Relaxed structures: CsY2F7

In CsY2F7, one F atom in 21 (site 2 of 3) was replaced by O or Cl. All runs used one cell of 30 atoms, in which the atoms and the lattice relaxed.

CsY2F7 (Cmmm), relaxed in r2SCAN+D3(BJ):
{"group": "Cmmm", "cell": {"a": 6.983, "b": 11.494, "c": 4.379}, "sites": [["Cs", "2a", 0, 0, 0], ["F", "2c", 0, 0.5, 0.5], ["F", "4i", 0, 0.2984, 0], ["F", "8q", 0.1889, 0.1481, 0.5], ["Y", "4j", 0, 0.3082, 0.5]]}

CsY2F7 (Cmmm), relaxed in HISS:
{"group": "Cmmm", "cell": {"a": 7.009, "b": 11.572, "c": 4.384}, "sites": [["Cs", "2a", 0, 0, 0], ["F", "2c", 0, 0.5, 0.5], ["F", "4i", 0, 0.301, 0], ["F", "8q", 0.1889, 0.1498, 0.5], ["Y", "4j", 0, 0.3088, 0.5]]}

O substituting for F (site 2 of 3) in CsY2F7 (Cmmm), 1 in 21, spin-polarized, relaxed in HSE06:
30
Lattice="-3.5072 -5.8012 -4.4258 -3.5072 5.8012 -4.4258 7.0097 0 -4.4221" pbc="T T T"
F 1.326 -1.741 -11.14
F 1.322 1.739 -11.083
F -0.014 -3.477 -8.851
Cs 0.056 -0.008 -8.862
F 0.039 3.495 -8.883
F 3.461 -2.306 -8.814
F -1.332 -1.74 -6.693
F -1.329 1.74 -6.73
F 1.328 1.74 -6.7
Y -0.004 3.589 -6.697
F 2.177 -4.063 -6.614
Y -0.003 -3.587 -6.639
Y -3.507 -2.212 -6.578
Y 3.503 -2.217 -6.636
F 1.318 -1.74 -6.602
F 3.503 0.002 -6.636
Y -3.507 2.214 -6.636
Y 3.503 2.217 -6.636
F -2.178 4.061 -6.582
F 2.174 4.061 -6.557
F -2.181 -4.061 -6.545
F -3.508 0.006 -6.475
F -0.002 -3.534 -4.425
Cs -0.002 0.041 -4.425
Cs 6.95 -0.008 -4.409
F -3.496 2.324 -4.423
O -0.002 3.463 -4.425
F 3.505 0.006 -2.375
F -1.321 -1.74 -2.247
F -1.331 1.74 -2.149

O substituting for F (site 2 of 3) in CsY2F7 (Cmmm), 1 in 21, spin-polarized, relaxed in PBEsol:
30
Lattice="-3.4814 -5.7255 -4.3955 -3.4814 5.7255 -4.3955 6.9604 0 -4.3936" pbc="T T T"
F 1.319 -1.694 -11.131
F 1.315 1.69 -11.056
F 0.044 -3.401 -8.794
F 3.389 -2.321 -8.757
Cs 0.138 -0.004 -8.808
F 3.433 2.325 -8.785
F 0.089 3.405 -8.822
F -1.322 -1.699 -6.721
F -1.319 1.698 -6.726
Y -0.001 -3.534 -6.596
Y 3.479 -2.203 -6.592
F 3.479 0.001 -6.592
F 1.318 1.699 -6.626
Y -3.482 2.192 -6.589
Y 3.479 2.2 -6.592
Y -0.004 3.537 -6.644
F -2.164 -4.027 -6.459
F 2.163 -4.035 -6.523
Y -3.479 -2.189 -6.541
F 1.308 -1.698 -6.538
F -2.161 4.027 -6.464
F 2.158 4.031 -6.448
F -3.479 0.007 -6.338
F -0.001 -3.443 -4.395
Cs -0.001 0.046 -4.395
Cs 6.821 -0.004 -4.375
O -0.001 3.39 -4.395
F 3.478 0.007 -2.452
F -1.31 -1.698 -2.252
F -1.319 1.699 -2.163

O substituting for F (site 2 of 3) in CsY2F7 (Cmmm), 1 in 21, spin-polarized, relaxed in r2SCAN:
30
Lattice="-3.4912 -5.7525 -4.4182 -3.4912 5.7525 -4.4182 6.9868 0 -4.4217" pbc="T T T"
F 1.331 -1.701 -11.175
F 1.327 1.695 -11.128
Cs 0.16 -0.009 -8.856
F 0.105 3.41 -8.874
F 0.049 -3.406 -8.843
F 3.393 -2.343 -8.805
F 3.449 2.346 -8.835
F -1.319 1.707 -6.757
F -1.321 -1.709 -6.736
F 1.326 1.711 -6.651
Y -0.001 3.557 -6.691
F 2.172 -4.057 -6.551
Y 0.001 -3.555 -6.634
Y -3.487 -2.196 -6.566
Y 3.495 -2.217 -6.63
F 1.319 -1.713 -6.575
F 3.495 0 -6.63
Y -3.489 2.197 -6.623
Y 3.495 2.213 -6.63
F -2.169 -4.045 -6.499
F -2.167 4.043 -6.521
F 2.168 4.052 -6.504
F -3.485 0.007 -6.335
F 0.001 -3.472 -4.419
Cs 0.001 0.034 -4.419
Cs 6.83 -0.009 -4.405
O 0.001 3.456 -4.419
F 3.488 0.007 -2.503
F -1.316 -1.713 -2.264
F -1.323 1.711 -2.188

O substituting for F (site 2 of 3) in CsY2F7 (Cmmm), 1 in 21, spin-polarized, relaxed in r2SCAN+D3(BJ):
30
Lattice="-3.4778 -5.7191 -4.4042 -3.4778 5.7191 -4.4042 6.9689 0 -4.4147" pbc="T T T"
F 1.337 -1.677 -11.166
F 1.332 1.669 -11.127
F 0.149 3.364 -8.852
F 0.086 -3.366 -8.821
F 3.351 -2.356 -8.783
Cs 0.21 -0.01 -8.831
F 3.414 2.353 -8.813
F -1.31 1.69 -6.756
F -1.312 -1.693 -6.736
Y 0.003 3.538 -6.675
Y 0.005 -3.537 -6.618
Y 3.489 -2.213 -6.615
F 3.489 -0.001 -6.615
F 1.327 1.697 -6.608
Y -3.474 2.182 -6.602
Y 3.489 2.208 -6.615
F -2.159 -4.029 -6.464
F 2.168 -4.05 -6.507
Y -3.472 -2.181 -6.545
F 1.321 -1.7 -6.539
F -2.157 4.026 -6.484
F 2.163 4.042 -6.468
F -3.464 0.007 -6.241
F 0.004 -3.457 -4.408
Cs 0.004 0.031 -4.408
Cs 6.768 -0.01 -4.399
O 0.004 3.469 -4.408
F 3.473 0.007 -2.574
F -1.312 -1.7 -2.276
F -1.318 1.697 -2.208

O substituting for F (site 2 of 3) in CsY2F7 (Cmmm), 1 in 21, spin-polarized, relaxed in HISS:
30
Lattice="-3.504 -5.778 -4.4183 -3.504 5.778 -4.4183 7.0034 0 -4.4147" pbc="T T T"
F 1.324 -1.73 -11.116
F 1.322 1.729 -11.066
F 0.038 3.47 -8.867
F -0.015 -3.454 -8.836
F 3.459 -2.308 -8.8
Cs 0.056 -0.008 -8.848
F -1.33 -1.73 -6.681
F -1.328 1.73 -6.72
F 1.326 1.73 -6.688
Y -0.004 3.571 -6.687
F 2.175 -4.049 -6.601
Y -0.003 -3.569 -6.628
Y -3.503 -2.207 -6.566
Y 3.5 -2.211 -6.624
F 1.318 -1.73 -6.595
F 3.5 0.002 -6.624
Y -3.504 2.209 -6.625
Y 3.5 2.212 -6.624
F -2.177 4.048 -6.572
F 2.172 4.048 -6.551
F -2.179 -4.048 -6.533
F -3.505 0.005 -6.462
F -0.002 -3.507 -4.417
Cs -0.002 0.042 -4.417
Cs 6.944 -0.008 -4.401
F -3.492 2.324 -4.416
O -0.002 3.433 -4.417
F 3.502 0.005 -2.372
F -1.321 -1.73 -2.239
F -1.329 1.73 -2.146

Cl substituting for F (site 2 of 3) in CsY2F7 (Cmmm), 1 in 21, relaxed in HSE06:
30
Lattice="-3.4916 -5.7545 -4.5112 -3.4916 5.7545 -4.5112 6.9961 0 -4.5216" pbc="T T T"
F 1.348 1.658 -11.337
F 1.333 -1.721 -11.085
F 0.022 3.265 -9.137
F -0.047 -3.376 -9.043
Cl -3.487 -1.385 -9.026
Cs -0.039 -0.056 -9.019
F 3.492 -2.49 -8.925
Y 0.001 3.559 -7.02
F -2.183 3.999 -6.963
F 2.18 4.034 -6.977
F -2.188 -4.042 -6.753
Y 0.002 -3.602 -6.792
Y 3.502 -2.25 -6.775
F 1.328 -1.764 -6.805
F 3.502 -0.02 -6.775
F -1.295 1.712 -6.787
Y 3.502 2.207 -6.775
F 2.165 -4.097 -6.725
F 1.318 1.738 -6.739
Y -3.485 2.152 -6.748
F -1.3 -1.756 -6.577
Y -3.484 -2.196 -6.521
F -3.454 -0.001 -6.209
F 0.004 -3.641 -4.515
Cs 0.004 0.022 -4.515
F -3.436 2.378 -4.498
Cs -3.444 5.699 -4.522
F 3.463 -0.001 -2.821
F -1.31 1.738 -2.29
F -1.319 -1.764 -2.224

Cl substituting for F (site 2 of 3) in CsY2F7 (Cmmm), 1 in 21, relaxed in PBEsol:
30
Lattice="-3.4709 -5.673 -4.4624 -3.4709 5.673 -4.4624 6.9496 0 -4.4688" pbc="T T T"
F 1.334 1.597 -11.221
F 1.323 -1.671 -10.989
F 0.036 3.158 -9.021
F -0.029 -3.285 -8.943
Cl -3.468 -1.211 -8.927
Cs -0.022 -0.061 -8.912
F 3.448 -2.515 -8.839
Y -0.003 3.504 -6.916
F 2.161 4.002 -6.871
F -2.174 3.958 -6.84
F -2.179 -4.012 -6.687
Y 0.001 -3.559 -6.721
Y 3.477 -2.239 -6.699
F 1.318 -1.731 -6.716
F 3.477 -0.026 -6.699
F -1.287 1.661 -6.705
Y -3.467 2.114 -6.671
Y 3.477 2.185 -6.699
F 2.15 -4.076 -6.639
F -1.291 -1.715 -6.551
F 1.304 1.7 -6.608
Y -3.462 -2.169 -6.476
F -3.429 -0.007 -6.054
F 0.003 -3.542 -4.465
Cs 0.003 -0.022 -4.465
Cs -3.444 5.612 -4.479
F -3.437 2.388 -4.449
F 3.434 -0.007 -2.875
F -1.299 1.7 -2.321
F -1.313 -1.731 -2.213

Cl substituting for F (site 2 of 3) in CsY2F7 (Cmmm), 1 in 21, relaxed in r2SCAN:
30
Lattice="-3.4822 -5.6976 -4.4811 -3.4822 5.6976 -4.4811 6.9772 0 -4.4914" pbc="T T T"
F 1.345 1.596 -11.281
F 1.335 -1.678 -11.06
F 0.061 3.172 -9.06
F -0.012 -3.298 -8.983
Cl -3.478 -1.177 -8.966
Cs 3.466 5.642 -8.996
F 3.442 -2.525 -8.882
Cs 0.037 -0.056 -8.946
Y -0.003 3.524 -6.945
F -2.18 3.971 -6.853
F 2.168 4.02 -6.881
Y 0.003 -3.584 -6.75
F 2.158 -4.101 -6.661
F -2.183 -4.032 -6.703
Y 3.493 -2.255 -6.73
F 1.328 -1.748 -6.732
F 3.493 -0.029 -6.73
F -1.29 1.665 -6.747
Y -3.477 2.114 -6.7
Y 3.493 2.194 -6.73
F -1.293 -1.727 -6.597
F 1.311 1.71 -6.636
Y -3.471 -2.174 -6.505
F -3.436 -0.01 -6.04
F 0.004 -3.536 -4.485
Cs 0.004 -0.03 -4.485
F -3.461 2.4 -4.468
F 3.444 -0.01 -2.929
F -1.303 1.71 -2.333
F -1.319 -1.748 -2.237

Cl substituting for F (site 2 of 3) in CsY2F7 (Cmmm), 1 in 21, relaxed in r2SCAN+D3(BJ):
30
Lattice="-3.4714 -5.6654 -4.456 -3.4714 5.6654 -4.456 6.9595 0 -4.4692" pbc="T T T"
F 1.346 1.565 -11.237
F 1.338 -1.657 -11.025
F 0.088 3.134 -9.001
F 0.013 -3.264 -8.934
Cl -3.466 -1.077 -8.916
Cs 0.078 -0.056 -8.891
F 3.486 2.401 -8.912
F 3.411 -2.532 -8.845
Y -0.002 3.507 -6.892
F -2.173 3.951 -6.784
F 2.162 4.008 -6.821
F -2.176 -4.023 -6.661
Y 0.005 -3.575 -6.714
Y 3.485 -2.255 -6.695
F 1.329 -1.743 -6.685
F 3.485 -0.034 -6.695
F -1.284 1.643 -6.716
Y -3.466 2.091 -6.663
Y 3.485 2.184 -6.695
F 2.153 -4.1 -6.609
F -1.287 -1.714 -6.593
F 1.309 1.698 -6.565
Y -3.458 -2.159 -6.485
F -3.42 -0.016 -5.953
F 0.006 -3.475 -4.46
Cs 0.006 -0.052 -4.46
Cs 6.892 -0.056 -4.499
F 3.431 -0.016 -2.968
F -1.298 1.698 -2.356
F -1.318 -1.743 -2.236

Cl substituting for F (site 2 of 3) in CsY2F7 (Cmmm), 1 in 21, relaxed in HISS:
30
Lattice="-3.4891 -5.7296 -4.4951 -3.4891 5.7296 -4.4951 6.9884 0 -4.5034" pbc="T T T"
F 1.345 1.643 -11.296
F 1.331 -1.709 -11.048
F 0.024 3.227 -9.098
F -0.044 -3.348 -9.009
Cl -3.486 -1.324 -8.993
Cs -0.037 -0.057 -8.983
F 3.482 -2.503 -8.896
Y 0 3.543 -6.985
F -2.182 3.984 -6.927
F 2.175 4.02 -6.946
Y 0.001 -3.588 -6.768
F 1.326 -1.758 -6.776
F -1.295 1.701 -6.755
F 2.161 -4.087 -6.699
F -2.187 -4.029 -6.735
Y 3.498 -2.248 -6.75
F 3.498 -0.023 -6.75
F 1.315 1.73 -6.694
Y -3.483 2.141 -6.722
Y 3.498 2.199 -6.75
F -1.301 -1.746 -6.564
Y -3.482 -2.187 -6.506
F -3.451 -0.003 -6.161
F 0.003 -3.609 -4.498
Cs 0.003 0.008 -4.498
F -3.438 2.382 -4.482
Cs -3.445 5.672 -4.507
F 3.458 -0.003 -2.835
F -1.309 1.73 -2.302
F -1.319 -1.758 -2.22
